Relaxed surfaces of YBiS3 (P213)

Miller indices refer to the conventional cell with roughly a = 8.1 Å. A slab's termination, or an adsorbate's site, needn't be the most stable one. Unless it was free, the lattice is the bulk crystal's, which may come from another functional.

A (310) slab (20 Bi, 60 S and 20 Y atoms), relaxed in r2SCAN+rVV10 with the first 38 atoms held:
100
Lattice="8.0818 0 0 0 25.557 0 0 0 27.9652" pbc="T T F"
Y 0.67 2.132 11.635
Y 3.371 23.432 11.642
S 4.137 5.949 11.673
S 6.169 2.995 11.803
Bi 2.924 8.374 11.931
S 1.913 15.592 11.864
S 7.986 18.795 11.878
Bi 5.158 19.032 12.637
S 1.102 22.23 12.648
S 5.143 9.716 12.761
Bi 1.117 12.914 12.772
S 3.945 13.151 13.532
S 5.953 16.354 13.546
Bi 6.965 23.573 13.479
S 2.128 3.394 13.606
S 0.096 0.441 13.736
Y 4.71 4.257 13.775
Y 7.412 8.514 13.767
S 6.98 5.822 13.858
S 2.939 18.457 14.107
Y 3.371 15.765 14.198
Y 0.67 20.022 14.191
S 4.137 23.838 14.229
S 1.913 7.925 14.419
S 7.986 11.128 14.433
S 6.169 20.885 14.359
Bi 2.924 0.707 14.486
Bi 5.158 11.365 15.193
S 1.102 14.563 15.204
S 5.143 2.049 15.317
Bi 1.117 5.247 15.328
Bi 6.965 15.905 16.035
S 3.945 5.484 16.087
S 5.953 8.687 16.101
S 2.128 21.284 16.162
Y 7.412 0.847 16.323
S 0.096 18.331 16.292
Y 4.71 22.147 16.33
S 3.173 2.992 7.805
S 4.958 24.867 7.877
Bi 0.585 3.129 7.995
S 2.396 18.836 8.318
S 6.046 5.052 8.449
S 6.926 21.201 8.485
Bi 6.849 13.386 8.729
S 0.058 15.969 8.678
S 2.701 7.938 8.766
Y 7.222 23.855 8.875
S 4.36 13.696 9.05
Y 4.813 19.642 9.007
Y 3.542 5.468 9.094
S 7.963 1.039 9.239
S 6.436 10.737 9.195
Bi 2.621 16.303 9.342
S 1.759 23.197 9.312
Bi 4.754 1.285 9.409
Y 0.722 9.557 9.388
Bi 1.054 20.773 10.014
S 1.202 4.376 10.168
S 5.104 17.391 10.242
Bi 6.806 5.42 10.909
S 2.145 11.21 10.858
Y 4.772 11.897 11.092
S 3.923 20.854 11.086
S 5.985 24.116 11.144
Y 7.439 16.314 11.211
S 2.945 0.58 11.294
S 0.129 8.03 11.303
S 6.946 13.568 11.353
S 2.905 10.711 16.612
S 4.17 16.25 16.662
S 6.986 23.699 16.671
S 1.944 0.163 16.821
Y 3.399 7.966 16.754
S 7.964 3.425 16.879
Y 0.731 12.382 16.874
S 6.186 13.069 17.107
Bi 2.765 18.859 17.056
S 1.063 6.888 17.724
S 5.243 19.903 17.797
Bi 5.095 3.506 17.951
Bi 6.661 7.976 18.623
Y 4.763 14.722 18.578
Bi 0.713 22.994 18.557
S 5.8 1.082 18.653
S 3.922 23.24 18.726
S 2.395 13.542 18.77
S 0.319 10.583 18.915
Y 7.583 18.811 18.872
Y 0.772 4.638 18.959
Y 3.181 0.424 19.091
Bi 2.808 10.893 19.236
S 6.742 16.342 19.2
S 4.099 8.31 19.287
S 2.885 3.078 19.481
S 2.005 19.227 19.517
S 6.437 5.443 19.647
Bi 4.626 21.15 19.97
S 0.918 24.969 20.088
S 7.214 21.288 20.161
